Relaxed surfaces of ZnPtBa2C6 (P-6m2)

Miller indices refer to the conventional cell with roughly a = 4.3 Å, c = 9.8 Å. A slab's termination, or an adsorbate's site, needn't be the most stable one. Unless it was free, the lattice is the bulk crystal's, which may come from another functional.

A (0001) slab (4 Ba, 12 C, 2 Pt and 2 Zn atoms), relaxed in r2SCAN+rVV10 with the first 10 atoms held:
20
Lattice="4.3334 0 0 -2.1667 3.7528 0 0 0 32.8772" pbc="T T F"
Ba 0 0 12.402
C 1.443 0 15.093
C 2.89 0 15.093
C -0.722 1.25 15.093
C 0.722 1.25 15.093
C -1.445 2.503 15.093
C 1.445 2.503 15.093
Ba 0 0 17.784
Pt 2.167 1.251 20.035
Zn 0 2.502 20.035
Ba 0 0 8.013
Pt 2.167 1.251 10.018
Zn 0 2.502 10.212
Ba 0 0 22.264
C 1.444 0 25.022
C 2.89 0 25.022
C -0.722 1.25 25.022
C 0.722 1.25 25.022
C -1.445 2.502 25.022
C 1.445 2.502 25.022

A (11-23) slab (12 Ba, 36 C, 6 Pt and 6 Zn atoms), relaxed in r2SCAN+rVV10:
60
Lattice="7.5057 0 0 3.7528 11.8299 0 0 0 27.3254" pbc="T T F"
Ba 8.23 4.942 7.887
Zn 10.114 8.307 8.909
C 4.906 2.931 9.204
C 7.396 2.863 9.153
Pt 5.068 8.415 9.234
C 2.387 3.015 9.251
C 6.146 2.349 9.627
C 1.151 2.365 9.634
Ba 4.041 5.405 9.597
C 3.649 2.43 9.686
Ba 7.406 10.283 9.881
C 1.153 1.357 10.692
C 3.649 1.385 10.709
C 6.153 1.361 10.698
Pt 8.882 7.178 10.774
Zn 6.419 7.197 10.909
C 2.398 0.939 11.266
C 4.903 0.927 11.253
C 7.407 0.939 11.259
Ba 7.552 4.071 11.686
Ba 3.782 9.021 11.933
C 2.403 0.107 12.442
C 4.905 0.093 12.433
C 7.407 0.158 12.469
Zn 2.564 5.941 12.618
Pt 5.134 5.944 12.768
C 7.407 11.547 13.031
C 4.904 11.592 13.059
C 9.909 11.588 13.054
Ba 3.824 2.842 13.332
Ba 7.577 7.722 13.993
C 4.904 10.802 14.267
C 7.407 10.847 14.295
C 9.909 10.806 14.272
Pt 8.887 4.62 14.558
Zn 6.317 4.623 14.708
C 3.654 10.406 14.857
C 6.156 10.457 14.884
C 8.658 10.471 14.892
Ba 7.535 1.543 15.392
Ba 3.8 6.493 15.64
C 3.654 9.625 16.066
C 6.151 9.625 16.059
C 8.656 9.637 16.072
Zn 2.666 3.367 16.416
Pt 5.129 3.386 16.551
C 4.905 9.207 16.633
C 7.402 9.179 16.616
C 9.906 9.203 16.628
Ba 3.653 0.281 17.444
C 7.402 8.134 17.64
Ba 7.794 5.159 17.729
C 4.904 8.2 17.691
C 9.898 8.215 17.698
Pt 1.316 2.149 18.091
C 6.14 7.549 18.074
C 8.659 7.634 18.122
C 3.643 7.701 18.172
Zn 6.361 2.257 18.417
Ba 4.477 5.622 19.438

A (21-34) slab (18 Ba, 54 C, 9 Pt and 9 Zn atoms), relaxed in r2SCAN+rVV10 with the first 36 atoms held:
90
Lattice="11.4651 0 0 4.9136 11.3968 0 0 0 27.8827" pbc="T T F"
C 1.366 1.226 11.892
C 5.188 1.226 11.891
Zn 5.733 6.924 11.891
C 3.821 0.991 12.301
C 7.642 0.991 12.301
Pt 8.189 6.689 12.301
Ba 14.741 9.112 12.602
C 6.279 0.756 12.71
C 10.1 0.755 12.712
Ba 6.551 3.795 12.821
C 1.093 0.52 13.121
C 8.736 0.519 13.122
Zn 13.103 6.218 13.121
C 3.548 0.285 13.531
C 11.191 0.285 13.531
Pt 4.095 5.983 13.531
Ba 10.646 8.406 13.832
C 2.184 0.05 13.94
C 6.006 0.049 13.942
Ba 2.457 3.089 14.051
Zn 9.008 5.512 14.351
C 9.555 11.21 14.352
C 13.377 11.211 14.351
Pt 11.465 5.277 14.761
C 12.01 10.975 14.762
C 15.832 10.975 14.761
Ba 6.551 7.7 15.062
C 6.825 10.739 15.172
C 14.468 10.74 15.171
Ba 9.827 2.383 15.281
Zn 4.914 4.806 15.582
C 5.46 10.504 15.582
C 9.282 10.505 15.581
Pt 7.37 4.571 15.992
C 7.915 10.269 15.992
C 11.737 10.269 15.991
Ba 11.19 5.661 8.183
Pt 9.244 8.732 8.619
Ba 7.246 6.273 8.943
C 10.936 3.217 9.282
C 8.543 3.88 9.359
Zn 13.912 8.353 9.378
C 9.602 2.926 9.66
C 1.907 3.003 9.702
C 7.225 3.625 9.703
Ba 11.388 10.684 9.766
C 12.023 2.585 9.967
C 4.361 2.688 10.039
Ba 3.539 5.205 9.999
Pt 4.823 8.191 10
C 2.989 2.358 10.387
C 6.849 2.413 10.398
Ba 7.214 9.997 10.645
C 9.291 1.984 10.718
C 5.431 2.079 10.718
Zn 9.854 7.762 10.749
Pt 12.311 7.452 11.043
C 7.919 1.744 11.098
C 11.738 1.71 11.094
C 2.721 1.484 11.515
C 10.381 1.459 11.488
Ba 10.62 4.637 11.684
Ba 13.883 6.814 16.426
C 10.38 10.033 16.396
C 14.195 10.041 16.397
Ba 5.697 1.634 16.702
Zn 12.282 3.951 16.703
C 5.177 9.781 16.791
C 12.838 9.816 16.792
Pt 3.273 3.64 17.195
C 7.646 9.522 17.186
C 15.285 9.538 17.186
C 10.129 9.236 17.586
C 6.278 9.253 17.561
Ba 9.768 6.099 17.681
Zn 8.332 3.243 18.023
C 8.74 8.981 17.955
C 12.568 9.01 17.961
Ba 1.441 0.859 18.101
C 11.21 8.628 18.278
C 15.006 8.679 18.327
Pt 10.793 3.143 18.46
C 5.955 8.238 18.553
C 13.651 8.435 18.71
C 4.622 7.907 18.88
C 8.378 8.008 18.943
C 7.136 7.516 19.049
Zn 13.095 4.162 19.103
Ba 5.405 5.338 19.105
Ba 12.059 7.385 20.468

A (10-12) slab (8 Ba, 24 C, 4 Pt and 4 Zn atoms), relaxed in r2SCAN+rVV10 with the first 15 atoms held:
40
Lattice="4.3334 0 0 0 12.4109 0 0 0 26.7592" pbc="T T F"
Ba 2.167 11.934 11.255
Ba 0 6.079 11.521
C 1.445 2.422 11.887
C 2.889 2.422 11.887
Pt 2.167 8.628 11.886
C 0.723 1.666 12.882
C 3.61 1.666 12.882
C 1.445 0.91 13.878
C 2.888 0.91 13.878
Zn 2.167 7.115 13.878
Ba 0 9.664 14.243
Ba 2.167 3.809 14.509
C 0.722 0.153 14.875
C 3.611 0.153 14.875
Pt 0 6.359 14.874
Zn 2.167 11.877 7.915
Ba 0 1.979 8.121
Ba 2.167 8.522 8.28
C 1.496 5.863 8.474
C 2.837 5.863 8.474
C 0.718 4.795 9.022
C 3.616 4.795 9.022
Pt 0 11.155 8.951
C 1.446 3.899 9.896
C 2.887 3.899 9.896
Zn 0 9.411 10.801
C 0.719 3.129 10.874
C 3.615 3.129 10.874
C 1.448 11.813 15.858
C 2.885 11.813 15.858
Zn 0 4.634 16.82
C 0.718 11.021 16.82
C 3.615 11.021 16.82
Pt 2.167 3.602 17.504
Ba 2.167 7.088 17.533
C 1.454 10.184 17.742
C 2.879 10.184 17.742
Ba 0 1.389 17.757
C 0.661 9.268 18.502
C 3.673 9.268 18.502

A (10-17) slab (16 Ba, 48 C, 8 Pt and 8 Zn atoms), relaxed in r2SCAN+rVV10 with the first 43 atoms held:
80
Lattice="4.3334 0 0 2.1667 28.0678 0 0 0 30.0215" pbc="T T F"
C 1.445 16.928 12.306
C 2.889 16.928 12.306
Zn 2.167 2.31 12.526
Ba 2.167 23.731 12.621
C 3.61 15.759 12.746
C 5.057 15.759 12.746
Ba 2.167 7.786 12.871
Pt 4.333 1.139 12.966
C 1.445 14.588 13.186
C 2.888 14.588 13.186
C 3.611 13.416 13.627
C 5.055 13.416 13.627
Zn 2.167 26.865 13.847
Ba 4.333 20.218 13.943
C 1.443 12.246 14.067
C 2.89 12.246 14.067
Ba 4.333 4.273 14.192
Pt 4.333 25.694 14.288
C 3.612 11.076 14.508
C 5.055 11.076 14.508
C 1.445 9.903 14.949
C 2.889 9.903 14.949
Zn 4.333 23.353 15.169
Ba 2.167 16.706 15.265
C 0.723 8.734 15.389
C 3.61 8.734 15.389
Ba 2.167 0.761 15.514
Pt 2.167 22.182 15.609
C 1.445 7.563 15.829
C 2.888 7.563 15.829
C 0.722 6.391 16.271
C 3.611 6.391 16.271
Zn 2.167 19.84 16.49
Ba 4.333 13.194 16.586
C 1.443 5.221 16.711
C 2.89 5.221 16.711
Ba 2.167 25.316 16.835
Pt 4.333 18.67 16.931
C 0.721 4.051 17.151
C 3.612 4.051 17.151
C 1.445 2.878 17.592
C 2.889 2.878 17.592
Zn 4.333 16.328 17.812
C 3.614 27.311 8.491
C 5.053 27.311 8.491
C 0.674 0.425 8.719
C 3.659 0.425 8.719
C 2.89 26.089 8.709
C 5.777 26.089 8.709
C 3.613 24.913 9.08
C 5.053 24.913 9.08
C 2.886 23.76 9.511
C 5.781 23.76 9.511
Ba 4.333 2.843 9.823
C 3.614 22.625 9.986
C 5.053 22.625 9.986
C 2.886 21.49 10.46
C 5.781 21.49 10.46
C 3.614 20.348 10.922
C 5.053 20.348 10.922
Ba 4.333 27.419 11.229
Zn 4.333 5.869 11.263
C 2.888 19.209 11.385
C 5.779 19.209 11.385
Pt 2.167 4.73 11.784
C 3.614 18.068 11.845
C 5.052 18.068 11.845
C 0.661 1.688 17.759
C 3.673 1.688 17.759
Ba 2.167 9.581 17.907
Ba 4.333 21.726 18.042
Pt 2.167 15.104 18.443
Zn 2.167 12.638 19.181
Ba 4.333 5.725 19.425
Ba 2.167 18.189 19.371
Pt 4.333 11.437 19.809
Zn 4.333 8.933 20.31
Pt 2.167 7.762 20.402
Ba 4.333 14.548 20.739
Ba 2.167 10.663 22

A (10-11) slab (6 Ba, 18 C, 3 Pt and 3 Zn atoms), relaxed in r2SCAN+rVV10 with the first 10 atoms held:
30
Lattice="4.3334 0 0 2.1667 10.5726 0 0 0 25.9549" pbc="T T F"
Zn 2.167 8.796 11.408
C 0.723 3.288 11.993
C 3.61 3.288 11.993
Pt 4.333 8.352 12.578
Ba 2.167 5.804 12.948
C 1.445 2.844 13.162
C 2.888 2.844 13.162
C 0.722 2.4 14.333
C 3.611 2.4 14.333
Ba 2.167 10.013 14.546
Zn 4.333 10.329 7.808
C 1.509 4.954 8.741
C 2.825 4.954 8.741
Ba 4.333 7.314 9.056
Pt 2.167 9.793 9.069
C 3.623 4.288 9.724
C 5.044 4.288 9.724
Ba 2.167 0.758 10.832
C 1.45 3.756 10.843
C 2.883 3.756 10.843
Zn 4.333 7.315 14.914
C 1.449 1.95 15.488
C 2.884 1.95 15.488
Pt 2.167 6.719 16.066
C 0.718 1.304 16.567
C 3.615 1.304 16.567
Ba 4.333 4.366 16.672
C 1.487 0.314 17.264
C 2.846 0.314 17.264
Ba 4.333 8.445 18.078

A (11-23) slab (12 Ba, 36 C, 6 Pt and 6 Zn atoms), relaxed in r2SCAN+rVV10:
60
Lattice="7.5057 0 0 3.7528 11.8299 0 0 0 25.9985" pbc="T T F"
Ba 7.556 2.368 7.693
Ba 3.788 7.692 8.183
C 7.512 5.141 8.352
Zn 9.931 10.911 8.495
C 2.507 5.338 8.591
C 5.01 5.323 8.578
Pt 4.856 11.177 8.711
C 6.255 4.7 8.93
C 8.766 4.707 8.935
C 3.757 4.786 9.052
Ba 3.658 0.771 9.532
C 1.26 3.742 10.041
C 6.253 3.736 10.037
C 3.757 3.731 10.053
Zn 6.178 9.684 10.261
Pt 8.722 9.769 10.398
Ba 7.54 6.76 10.528
C 2.503 3.311 10.612
C 5.007 3.299 10.602
C 7.509 3.33 10.613
Ba 3.726 11.324 11.517
C 2.503 2.503 11.8
C 5.006 2.493 11.792
C 7.508 2.518 11.798
Zn 10.077 8.336 12.013
Pt 5.095 8.346 12.176
C 1.249 2.134 12.393
C 3.755 2.125 12.387
C 6.259 2.129 12.389
Ba 3.783 5.349 12.5
Ba 7.536 9.978 13.498
C 1.249 1.362 13.605
C 3.755 1.372 13.611
C 6.259 1.367 13.61
Pt 8.848 6.98 13.823
Zn 6.324 6.991 13.985
C 2.503 0.994 14.199
C 5.006 1.004 14.206
C 7.508 0.978 14.201
Ba 7.479 4.002 14.481
C 2.503 0.185 15.386
C 5.007 0.197 15.396
C 7.509 0.166 15.386
Ba 3.787 8.566 15.47
Pt 4.969 5.557 15.6
Zn 2.425 5.642 15.738
C 7.51 11.595 15.946
C 5.013 11.584 15.957
C 10.006 11.59 15.962
Ba 3.658 2.725 16.466
C 7.51 10.54 16.946
C 5.013 10.619 17.064
C 10.008 10.626 17.069
Pt 8.609 4.149 17.288
C 6.26 9.988 17.408
C 8.763 10.003 17.421
Zn 6.178 4.415 17.504
C 3.759 10.185 17.647
Ba 7.54 7.634 17.815
Ba 7.556 1.128 18.305

A (10-16) slab (14 Ba, 42 C, 7 Pt and 7 Zn atoms), relaxed in r2SCAN+rVV10 with the first 34 atoms held:
70
Lattice="4.3334 0 0 0 24.5909 0 0 0 29.4261" pbc="T T F"
Zn 2.167 2.827 12.426
C 1.445 15.124 12.425
C 2.888 15.124 12.425
Ba 2.167 8.314 12.476
Pt 0 1.682 12.928
C 0.722 13.976 12.929
C 3.611 13.976 12.929
Ba 0 20.786 12.878
C 1.443 12.832 13.431
C 2.89 12.832 13.431
C 0.721 11.687 13.934
C 3.612 11.687 13.934
Zn 0 23.982 13.934
Ba 0 4.878 13.984
C 1.445 10.54 14.437
C 2.889 10.54 14.437
Ba 2.167 17.35 14.387
Pt 2.167 22.836 14.437
C 0.723 9.396 14.939
C 3.61 9.396 14.939
C 1.445 8.251 15.442
C 2.888 8.251 15.442
Zn 2.167 20.546 15.442
Ba 2.167 1.441 15.492
C 0.722 7.104 15.946
C 3.611 7.104 15.946
Ba 0 13.914 15.895
Pt 0 19.4 15.945
C 1.443 5.96 16.448
C 2.89 5.96 16.448
C 0.721 4.814 16.951
C 3.612 4.814 16.951
Zn 0 17.109 16.951
Ba 0 22.596 17.001
C 1.447 24.156 8.551
C 2.886 24.156 8.551
C 0.674 0.756 8.718
C 3.659 0.756 8.718
C 0.723 22.947 8.834
C 3.61 22.947 8.834
C 1.446 21.793 9.269
C 2.887 21.793 9.269
Ba 0 3.225 9.698
C 0.72 20.667 9.764
C 3.614 20.667 9.764
C 1.447 19.561 10.305
C 2.887 19.561 10.305
C 0.719 18.458 10.846
C 3.615 18.458 10.846
Zn 0 6.317 10.977
Ba 2.167 24.399 11.281
C 1.447 17.347 11.38
C 2.886 17.347 11.38
Pt 2.167 5.205 11.553
C 0.721 16.235 11.906
C 3.612 16.235 11.906
C 1.454 3.662 17.439
C 2.879 3.662 17.439
Ba 2.167 10.383 17.404
Pt 2.167 15.917 17.639
C 0.66 2.487 17.673
C 3.673 2.487 17.673
Ba 2.167 19.046 18.409
Zn 2.167 13.499 18.518
Ba 0 6.614 19.127
Pt 0 12.334 19.21
Zn 0 9.862 19.841
Pt 2.167 8.698 19.993
Ba 0 15.488 19.972
Ba 2.167 11.675 21.439

A (10-19) slab (20 Ba, 60 C, 10 Pt and 10 Zn atoms), relaxed in r2SCAN+rVV10 with the first 54 atoms held:
100
Lattice="4.3334 0 0 2.1667 35.1921 0 0 0 30.0817" pbc="T T F"
Ba 4.333 3.408 12.221
C 3.611 12.567 12.344
C 5.055 12.567 12.344
Zn 4.333 29.564 12.52
C 1.443 11.368 12.695
C 2.89 11.368 12.695
Pt 2.167 28.363 12.871
C 0.721 10.168 13.047
C 3.612 10.168 13.047
Ba 4.333 19.327 13.17
Ba 4.333 34.999 13.275
C 1.445 8.965 13.399
C 2.889 8.965 13.399
Zn 2.167 25.962 13.574
C 0.723 7.766 13.749
C 3.61 7.766 13.749
Pt 4.333 24.762 13.925
C 1.445 6.566 14.101
C 2.888 6.566 14.101
Ba 2.167 15.725 14.224
Ba 2.167 31.397 14.329
C 0.722 5.364 14.453
C 3.611 5.364 14.453
Zn 4.333 22.36 14.628
C 1.443 4.164 14.803
C 2.89 4.164 14.803
Pt 2.167 21.16 14.979
C 0.721 2.964 15.155
C 3.612 2.964 15.155
Ba 4.333 12.123 15.278
Ba 4.333 27.795 15.383
C 1.445 1.762 15.507
C 2.889 1.762 15.507
Zn 2.167 18.759 15.682
C 0.723 0.563 15.858
C 3.61 0.563 15.858
Pt 4.333 17.558 16.033
C 3.612 34.555 16.209
C 5.055 34.555 16.209
Ba 2.167 8.522 16.332
Ba 2.167 24.193 16.437
C 2.889 33.352 16.561
C 5.778 33.352 16.561
Zn 4.333 15.157 16.736
C 3.61 32.153 16.912
C 5.057 32.153 16.912
Pt 2.167 13.956 17.087
C 2.888 30.953 17.263
C 5.779 30.953 17.263
Ba 4.333 4.92 17.386
Ba 4.333 20.591 17.491
C 3.611 29.75 17.615
C 5.055 29.75 17.615
Zn 2.167 11.555 17.79
Ba 4.333 2.675 7.974
Ba 4.333 33.955 9.018
Zn 4.333 5.466 9.517
Pt 2.167 4.219 9.722
Ba 2.167 30.26 10.118
Zn 2.167 1.763 10.342
Pt 4.333 0.478 10.58
Ba 2.167 7.244 11.174
Ba 4.333 26.599 11.19
Zn 2.167 33.282 11.471
Pt 4.333 31.976 11.683
Ba 2.167 22.976 12.241
C 1.503 13.751 12.385
C 2.83 13.751 12.385
C 2.888 28.579 17.987
C 5.779 28.579 17.987
Pt 4.333 10.314 18.313
C 3.613 27.401 18.355
C 5.054 27.401 18.355
Ba 2.167 16.953 18.542
C 2.888 26.219 18.713
C 5.779 26.219 18.713
Pt 2.167 6.69 18.773
Zn 4.333 7.848 18.81
C 3.611 25.039 19.071
C 5.055 25.039 19.071
C 2.887 23.859 19.425
C 5.78 23.859 19.425
Ba 4.333 13.349 19.626
C 3.614 22.672 19.769
C 5.053 22.672 19.769
C 1.445 21.493 20.127
C 2.888 21.493 20.127
Ba 2.167 9.512 20.52
C 3.615 20.317 20.495
C 5.052 20.317 20.495
C 1.447 19.132 20.845
C 2.886 19.132 20.845
C 3.613 17.951 21.189
C 5.053 17.951 21.189
C 1.447 16.753 21.501
C 2.886 16.753 21.501
C 3.618 15.533 21.715
C 5.048 15.533 21.715
C 1.507 14.341 21.788
C 2.827 14.341 21.788

A (30-34) slab (20 Ba, 60 C, 10 Pt and 10 Zn atoms), relaxed in r2SCAN+rVV10 with the first 40 atoms held:
100
Lattice="4.3334 0 0 0 33.2355 0 0 0 28.1769" pbc="T T F"
Ba 0 31.854 12.266
C 0.722 1.584 12.366
C 3.611 1.584 12.366
C 0.721 12.663 12.364
C 3.612 12.663 12.364
Pt 2.167 18.202 12.365
C 0.723 23.741 12.365
C 3.61 23.741 12.365
Zn 2.167 29.28 12.365
Ba 0 15.629 12.464
Ba 2.167 9.132 13.382
C 1.443 1.019 13.481
C 2.89 1.019 13.481
Zn 0 6.558 13.481
C 1.445 12.097 13.482
C 2.889 12.097 13.482
C 1.445 23.177 13.48
C 2.888 23.177 13.48
Pt 0 28.715 13.481
Ba 2.167 26.142 13.58
Ba 0 19.645 14.498
C 0.721 0.455 14.596
C 3.612 0.455 14.596
Pt 2.167 5.993 14.597
C 0.723 11.533 14.597
C 3.61 11.533 14.597
Zn 2.167 17.072 14.597
C 0.722 22.611 14.598
C 3.611 22.611 14.598
Ba 0 3.42 14.697
Ba 2.167 30.159 15.614
C 1.445 10.968 15.713
C 2.888 10.968 15.713
Pt 0 16.507 15.713
C 1.443 22.046 15.713
C 2.89 22.046 15.713
Zn 0 27.585 15.713
C 1.445 33.124 15.714
C 2.889 33.124 15.714
Ba 2.167 13.934 15.813
C 0.643 4.302 8.361
C 3.69 4.302 8.361
Ba 0 10.848 8.416
Ba 2.167 0.505 8.796
C 1.497 13.045 8.79
C 2.837 13.045 8.79
Zn 0 31.228 9.033
C 1.456 3.415 9.124
C 2.877 3.415 9.124
C 0.717 13.275 9.971
C 3.616 13.275 9.971
Ba 0 27.995 9.989
C 0.719 2.734 10.176
C 3.614 2.734 10.176
Zn 2.167 8.807 10.172
Pt 2.167 30.66 10.192
C 0.671 25.413 10.624
C 3.662 25.413 10.624
Ba 2.167 5.591 10.867
Ba 2.167 21.467 11.045
C 1.448 13.08 11.208
C 2.886 13.08 11.208
C 1.449 2.159 11.277
C 2.885 2.159 11.277
Pt 0 8.026 11.289
Zn 0 18.842 11.29
C 1.45 24.448 11.33
C 2.884 24.448 11.33
C 0.721 10.362 16.8
C 3.612 10.362 16.8
C 0.715 21.421 16.782
C 3.619 21.421 16.782
C 0.718 32.562 16.816
C 3.616 32.562 16.816
Zn 2.167 4.796 16.859
Pt 2.167 26.883 16.944
Ba 0 24.43 16.953
Ba 0 7.443 17.219
Pt 0 3.854 17.683
C 1.443 20.746 17.831
C 2.89 20.746 17.831
C 1.481 9.808 17.901
C 2.853 9.808 17.901
C 1.448 31.943 17.9
C 2.885 31.943 17.9
Zn 0 15.151 17.997
Ba 2.167 1.68 18.257
Ba 2.167 17.822 18.284
Pt 2.167 14.182 18.773
C 0.687 20.178 18.927
C 3.646 20.178 18.927
C 0.713 31.23 18.92
C 3.621 31.23 18.92
Zn 2.167 25.449 19.187
Ba 0 11.772 19.277
Ba 0 28.06 19.306
C 1.505 30.419 19.792
C 2.829 30.419 19.792
Pt 0 24.483 19.926
Ba 2.167 22.069 20.354

A (21-33) slab (16 Ba, 48 C, 8 Pt and 8 Zn atoms), relaxed in r2SCAN+rVV10 with the first 32 atoms held:
80
Lattice="10.7923 0 0 -0.87 11.4321 0 0 0 26.2241" pbc="T T F"
Ba 6.121 4.572 11.136
Zn 8.182 9.657 11.158
C 3.366 0.804 11.376
C 3.077 4.614 11.374
Ba 0.322 0.846 11.614
Pt 8.182 7.193 11.592
C 3.076 2.15 11.81
C 2.497 9.771 11.808
C 2.496 7.309 12.243
C 2.206 11.12 12.243
Ba 5.251 8.613 12.439
Zn 8.182 2.265 12.461
C 2.496 4.844 12.679
C 2.207 8.654 12.677
Ba 10.244 4.886 12.916
Pt 7.312 11.233 12.895
C 2.497 2.379 13.111
C 2.206 6.19 13.113
C 2.206 3.728 13.546
C 1.626 11.349 13.546
Ba 5.251 1.221 13.742
Zn 7.312 6.306 13.763
C 2.207 1.262 13.98
C 1.626 8.884 13.981
Pt 7.312 3.842 14.198
Ba 9.374 8.926 14.219
C 1.627 6.42 14.414
C 1.336 10.23 14.416
C 1.626 3.958 14.849
C 1.336 7.768 14.849
Ba 4.381 5.261 15.045
Zn 6.442 10.346 15.066
Ba 7.183 7.72 8.166
C 4.938 9.169 8.494
Zn 10.338 1.532 8.602
Ba 1.627 4.147 8.637
C 4.762 6.65 8.672
C 4.416 10.365 8.698
C 4.513 4.166 8.895
C 4.353 7.939 9.035
Ba 7.088 0.886 9.053
Pt 9.054 10.575 9.073
C 4.502 1.706 9.347
C 4.171 5.501 9.306
C 4.088 3.04 9.696
C 3.52 10.681 9.753
Zn 9.338 5.616 9.909
Ba 0.376 8.531 9.955
C 4.047 0.611 10.12
C 3.44 8.203 10.14
Pt 9.383 3.154 10.327
C 3.378 5.739 10.522
C 3.137 9.549 10.551
C 3.067 7.073 10.948
C 3.363 3.267 10.952
C 1.32 5.295 15.248
C 1.659 1.504 15.284
Pt 6.235 7.873 15.473
C 1.355 2.844 15.709
C 0.733 10.455 15.7
Ba 9.172 1.598 15.861
C 1.354 0.383 16.129
C 0.597 7.951 16.1
Zn 6.302 2.976 16.427
C 0.58 5.51 16.468
C 0.226 9.337 16.466
Pt 6.033 0.457 16.618
Ba 3.348 9.276 16.568
C 0.136 6.84 16.835
C 0.684 3.085 16.99
C 0.576 0.643 17.329
C 0.209 4.403 17.288
C 9.878 9.662 17.283
Ba 8.676 5.667 17.665
Zn 5.546 6.965 17.705
C 9.626 10.96 17.657
C 0.313 1.953 17.816
Pt 5.159 4.564 17.863
Ba 3.256 2.166 18.044
Ba 7.329 9.934 18.321
